Relaxed surfaces of PtAg2 (C2/m)

Miller indices refer to the conventional cell with roughly a = 14.8 Å, b = 2.8 Å, c = 7.8 Å, beta = 115.1°. A slab's termination, or an adsorbate's site, needn't be the most stable one. Unless it was free, the lattice is the bulk crystal's, which may come from another functional.

A (001) slab (12 Ag and 6 Pt atoms), relaxed in r2SCAN:
18
Lattice="2.8122 0 0 -1.4061 7.4762 0 0 0 26.1796" pbc="T T F"
Ag 1.406 0.921 7.207
Ag 1.406 5.81 7.195
Pt 0 3.384 7.277
Pt 1.406 7.456 9.514
Ag 1.406 2.479 9.562
Ag 0 4.983 9.6
Ag 0 1.63 11.893
Pt 1.406 4.094 11.94
Ag 0 6.611 11.898
Pt 0 0.011 14.24
Ag 1.406 2.475 14.286
Ag 0 4.971 14.282
Ag 0 1.627 16.618
Ag 0 6.599 16.579
Pt 1.406 4.126 16.665
Pt 1.406 0.722 18.903
Ag 0 3.185 18.973
Ag 1.406 5.772 18.985

A (001) slab with O added as an adsorbate (36 Ag, 1 O and 18 Pt atoms), relaxed in r2SCAN with the first 27 atoms held:
55
Lattice="8.4365 0 0 -4.2183 7.4762 0 0 0 26.1796" pbc="T T F"
Ag -1.406 5.81 5.945
Ag 1.406 5.81 5.945
Ag 4.218 5.81 5.945
Ag 1.406 0.921 5.957
Ag 4.218 0.921 5.957
Ag 7.03 0.921 5.957
Pt 0 3.384 6.027
Pt 2.812 3.384 6.027
Pt 5.624 3.384 6.027
Ag 1.406 2.479 8.312
Ag 4.218 2.479 8.312
Ag 7.03 2.479 8.312
Pt -1.406 7.456 8.264
Pt 1.406 7.456 8.264
Pt 4.218 7.456 8.264
Ag -2.812 4.983 8.35
Ag 0 4.983 8.35
Ag 2.812 4.983 8.35
Ag 0 1.63 10.643
Ag 2.812 1.63 10.643
Ag 5.624 1.63 10.643
Ag -2.812 6.611 10.648
Ag 0 6.611 10.648
Ag 2.812 6.611 10.648
Pt -1.406 4.094 10.69
Pt 1.406 4.094 10.69
Pt 4.218 4.094 10.69
Pt 0 0.011 13.015
Pt 2.813 0.012 13.001
Pt 5.624 0.012 13.001
Ag 1.405 2.468 13.043
Ag 4.218 2.476 13.039
Ag 7.031 2.468 13.043
Ag 0 4.969 13.03
Ag 2.814 4.976 13.033
Ag 5.623 4.976 13.033
Ag 0 6.582 15.332
Ag 0 1.605 15.407
Ag 2.817 1.615 15.381
Ag 5.62 1.615 15.381
Pt -1.409 4.104 15.402
Pt 1.409 4.104 15.402
Pt 4.218 4.131 15.409
Ag -2.809 6.603 15.352
Ag 2.809 6.603 15.352
Pt 4.218 0.708 17.681
Ag 0 3.195 17.707
Ag 2.823 3.194 17.721
Ag 5.613 3.194 17.721
Ag -1.389 5.725 17.73
Ag 1.389 5.725 17.73
Ag 4.218 5.671 17.74
Pt 1.55 0.727 17.756
Pt 6.887 0.727 17.756
O 0 0.197 18.853

A (001) slab with O added as an adsorbate (36 Ag, 1 O and 18 Pt atoms), relaxed in r2SCAN with the first 27 atoms held:
55
Lattice="8.4365 0 0 -4.2183 7.4762 0 0 0 26.1796" pbc="T T F"
Ag -1.406 5.81 5.945
Ag 1.406 5.81 5.945
Ag 4.218 5.81 5.945
Ag 1.406 0.921 5.957
Ag 4.218 0.921 5.957
Ag 7.03 0.921 5.957
Pt 0 3.384 6.027
Pt 2.812 3.384 6.027
Pt 5.624 3.384 6.027
Ag 1.406 2.479 8.312
Ag 4.218 2.479 8.312
Ag 7.03 2.479 8.312
Pt -1.406 7.456 8.264
Pt 1.406 7.456 8.264
Pt 4.218 7.456 8.264
Ag -2.812 4.983 8.35
Ag 0 4.983 8.35
Ag 2.812 4.983 8.35
Ag 0 1.63 10.643
Ag 2.812 1.63 10.643
Ag 5.624 1.63 10.643
Ag -2.812 6.611 10.648
Ag 0 6.611 10.648
Ag 2.812 6.611 10.648
Pt -1.406 4.094 10.69
Pt 1.406 4.094 10.69
Pt 4.218 4.094 10.69
Pt 0 0.012 13.014
Pt 2.814 0.013 13.001
Pt 5.623 0.013 13.001
Ag 1.404 2.47 13.046
Ag 4.218 2.478 13.035
Ag 7.032 2.47 13.046
Ag 0 4.972 13.03
Ag 2.811 4.976 13.031
Ag 5.626 4.976 13.031
Ag -2.808 6.601 15.346
Ag 0 6.582 15.34
Ag 2.808 6.601 15.346
Ag 0 1.61 15.416
Ag 2.82 1.615 15.378
Ag 5.617 1.615 15.378
Pt -1.401 4.103 15.408
Pt 1.401 4.103 15.408
Pt 4.218 4.131 15.389
Pt 4.218 0.705 17.696
Ag 2.833 3.214 17.711
Ag 5.603 3.214 17.711
Ag -1.392 5.723 17.738
Ag 1.392 5.723 17.738
Ag 4.218 5.753 17.726
Pt 1.566 0.699 17.75
Pt 6.871 0.699 17.75
Ag 0 3.226 17.757
O 0 1.066 18.873

A (001) slab with OH added as an adsorbate (36 Ag, 1 H, 1 O and 18 Pt atoms), relaxed in r2SCAN with the first 27 atoms held:
56
Lattice="8.4365 0 0 -4.2183 7.4762 0 0 0 26.1796" pbc="T T F"
Ag -1.406 5.81 5.945
Ag 1.406 5.81 5.945
Ag 4.218 5.81 5.945
Ag 1.406 0.921 5.957
Ag 4.218 0.921 5.957
Ag 7.03 0.921 5.957
Pt 0 3.384 6.027
Pt 2.812 3.384 6.027
Pt 5.624 3.384 6.027
Ag 1.406 2.479 8.312
Ag 4.218 2.479 8.312
Ag 7.03 2.479 8.312
Pt -1.406 7.456 8.264
Pt 1.406 7.456 8.264
Pt 4.218 7.456 8.264
Ag -2.812 4.983 8.35
Ag 0 4.983 8.35
Ag 2.812 4.983 8.35
Ag 0 1.63 10.643
Ag 2.812 1.63 10.643
Ag 5.624 1.63 10.643
Ag -2.812 6.611 10.648
Ag 0 6.611 10.648
Ag 2.812 6.611 10.648
Pt -1.406 4.094 10.69
Pt 1.406 4.094 10.69
Pt 4.218 4.094 10.69
Pt 0.003 0.012 12.992
Pt 2.81 0.012 12.992
Pt 5.624 0.017 13.007
Ag 1.406 2.478 13.028
Ag 4.219 2.477 13.034
Ag 7.03 2.477 13.034
Ag 0 4.977 13.032
Ag 2.812 4.977 13.032
Ag 5.624 4.98 13.041
Ag -0.013 6.57 15.338
Ag 2.826 6.57 15.338
Ag -0.002 1.613 15.352
Ag 2.815 1.613 15.352
Ag 5.624 1.631 15.373
Pt -1.417 4.114 15.429
Pt 1.406 4.113 15.393
Pt 4.229 4.114 15.429
Ag -2.812 6.571 15.366
Pt 1.406 0.744 17.626
Pt 4.219 0.692 17.623
Pt 7.029 0.692 17.623
Ag 0.004 3.169 17.696
Ag 2.808 3.169 17.696
Ag 1.406 5.747 17.721
Ag 5.624 3.045 17.81
Ag -1.354 5.808 17.822
Ag 4.166 5.808 17.822
O 5.624 4.764 19.222
H 5.624 4.732 20.183

A (001) slab with OH added as an adsorbate (36 Ag, 1 H, 1 O and 18 Pt atoms), relaxed in r2SCAN with the first 27 atoms held:
56
Lattice="8.4365 0 0 -4.2183 7.4762 0 0 0 26.1796" pbc="T T F"
Ag -1.406 5.81 5.945
Ag 1.406 5.81 5.945
Ag 4.218 5.81 5.945
Ag 1.406 0.921 5.957
Ag 4.218 0.921 5.957
Ag 7.03 0.921 5.957
Pt 0 3.384 6.027
Pt 2.812 3.384 6.027
Pt 5.624 3.384 6.027
Ag 1.406 2.479 8.312
Ag 4.218 2.479 8.312
Ag 7.03 2.479 8.312
Pt -1.406 7.456 8.264
Pt 1.406 7.456 8.264
Pt 4.218 7.456 8.264
Ag -2.812 4.983 8.35
Ag 0 4.983 8.35
Ag 2.812 4.983 8.35
Ag 0 1.63 10.643
Ag 2.812 1.63 10.643
Ag 5.624 1.63 10.643
Ag -2.812 6.611 10.648
Ag 0 6.611 10.648
Ag 2.812 6.611 10.648
Pt -1.406 4.094 10.69
Pt 1.406 4.094 10.69
Pt 4.218 4.094 10.69
Pt -0.003 0.017 12.998
Pt 2.816 0.017 12.998
Pt 5.624 0.011 12.991
Ag 1.406 2.477 13.038
Ag 4.218 2.475 13.031
Ag 7.03 2.475 13.031
Ag -0.003 4.977 13.038
Ag 2.815 4.977 13.038
Ag 5.624 4.974 13.034
Ag 5.624 1.612 15.35
Ag -2.812 6.582 15.317
Ag 0.011 6.57 15.349
Ag 2.801 6.57 15.349
Ag 0.005 1.629 15.376
Ag 2.807 1.629 15.376
Pt -1.401 4.103 15.416
Pt 1.406 4.116 15.427
Pt 4.213 4.103 15.416
Pt 1.406 0.669 17.63
Pt 4.22 0.717 17.621
Pt 7.028 0.717 17.621
Ag 5.624 3.168 17.711
Ag -1.41 5.754 17.721
Ag 4.222 5.754 17.721
Ag -0.044 3.128 17.781
Ag 2.856 3.128 17.781
Ag 1.406 5.865 17.89
O 1.406 4.1 19.249
H 1.406 4.084 20.209

A (001) slab with OH added as an adsorbate (36 Ag, 1 H, 1 O and 18 Pt atoms), relaxed in r2SCAN with the first 27 atoms held:
56
Lattice="8.4365 0 0 -4.2183 7.4762 0 0 0 26.1796" pbc="T T F"
Ag -1.406 5.81 5.945
Ag 1.406 5.81 5.945
Ag 4.218 5.81 5.945
Ag 1.406 0.921 5.957
Ag 4.218 0.921 5.957
Ag 7.03 0.921 5.957
Pt 0 3.384 6.027
Pt 2.812 3.384 6.027
Pt 5.624 3.384 6.027
Ag 1.406 2.479 8.312
Ag 4.218 2.479 8.312
Ag 7.03 2.479 8.312
Pt -1.406 7.456 8.264
Pt 1.406 7.456 8.264
Pt 4.218 7.456 8.264
Ag -2.812 4.983 8.35
Ag 0 4.983 8.35
Ag 2.812 4.983 8.35
Ag 0 1.63 10.643
Ag 2.812 1.63 10.643
Ag 5.624 1.63 10.643
Ag -2.812 6.611 10.648
Ag 0 6.611 10.648
Ag 2.812 6.611 10.648
Pt -1.406 4.094 10.69
Pt 1.406 4.094 10.69
Pt 4.218 4.094 10.69
Pt 0 0.011 13.021
Pt 2.811 0.014 12.997
Pt 5.625 0.014 12.997
Ag 1.404 2.465 13.05
Ag 4.218 2.472 13.049
Ag 7.032 2.465 13.05
Ag 0 4.965 13.02
Ag 2.811 4.977 13.028
Ag 5.625 4.977 13.028
Ag 0 6.571 15.308
Ag 0 1.586 15.44
Ag 2.797 1.612 15.396
Ag 5.638 1.612 15.396
Pt -1.411 4.107 15.392
Pt 1.41 4.107 15.392
Pt 4.218 4.129 15.39
Ag -2.804 6.606 15.356
Ag 2.803 6.606 15.356
Pt 4.218 0.703 17.608
Ag -0.001 3.209 17.685
Ag 2.826 3.226 17.722
Ag 5.61 3.226 17.722
Ag -1.395 5.734 17.735
Ag 1.394 5.734 17.736
Ag 4.218 5.74 17.703
Pt 1.568 0.738 17.819
Pt 6.867 0.738 17.819
O -0.001 0.482 19.228
H 0 1.223 19.847

A (001) slab with OH added as an adsorbate (36 Ag, 1 H, 1 O and 18 Pt atoms), relaxed in r2SCAN with the first 27 atoms held:
56
Lattice="8.4365 0 0 -4.2183 7.4762 0 0 0 26.1796" pbc="T T F"
Ag -1.406 5.81 5.945
Ag 1.406 5.81 5.945
Ag 4.218 5.81 5.945
Ag 1.406 0.921 5.957
Ag 4.218 0.921 5.957
Ag 7.03 0.921 5.957
Pt 0 3.384 6.027
Pt 2.812 3.384 6.027
Pt 5.624 3.384 6.027
Ag 1.406 2.479 8.312
Ag 4.218 2.479 8.312
Ag 7.03 2.479 8.312
Pt -1.406 7.456 8.264
Pt 1.406 7.456 8.264
Pt 4.218 7.456 8.264
Ag -2.812 4.983 8.35
Ag 0 4.983 8.35
Ag 2.812 4.983 8.35
Ag 0 1.63 10.643
Ag 2.812 1.63 10.643
Ag 5.624 1.63 10.643
Ag -2.812 6.611 10.648
Ag 0 6.611 10.648
Ag 2.812 6.611 10.648
Pt -1.406 4.094 10.69
Pt 1.406 4.094 10.69
Pt 4.218 4.094 10.69
Pt 0 0.01 13.005
Pt 2.812 0.01 13.005
Pt 5.624 0.004 12.994
Ag 1.406 2.467 13.04
Ag 4.217 2.47 13.04
Ag 7.032 2.47 13.04
Ag 0.003 4.967 13.03
Ag 2.809 4.967 13.03
Ag 5.624 4.963 13.032
Ag -2.812 6.588 15.338
Ag 0 6.588 15.331
Ag 2.812 6.588 15.331
Ag 0.016 1.617 15.395
Ag 2.796 1.617 15.395
Ag 5.624 1.629 15.355
Pt -1.404 4.123 15.416
Pt 1.406 4.106 15.417
Pt 4.216 4.123 15.416
Pt 4.254 0.722 17.646
Pt 6.994 0.722 17.646
Pt 1.406 0.736 17.724
Ag -0.005 3.182 17.729
Ag 2.817 3.182 17.729
Ag 5.624 3.176 17.723
Ag 1.406 5.76 17.74
Ag -1.364 5.716 17.751
Ag 4.177 5.716 17.751
O -2.812 6.934 19.336
H -2.812 7.442 20.155
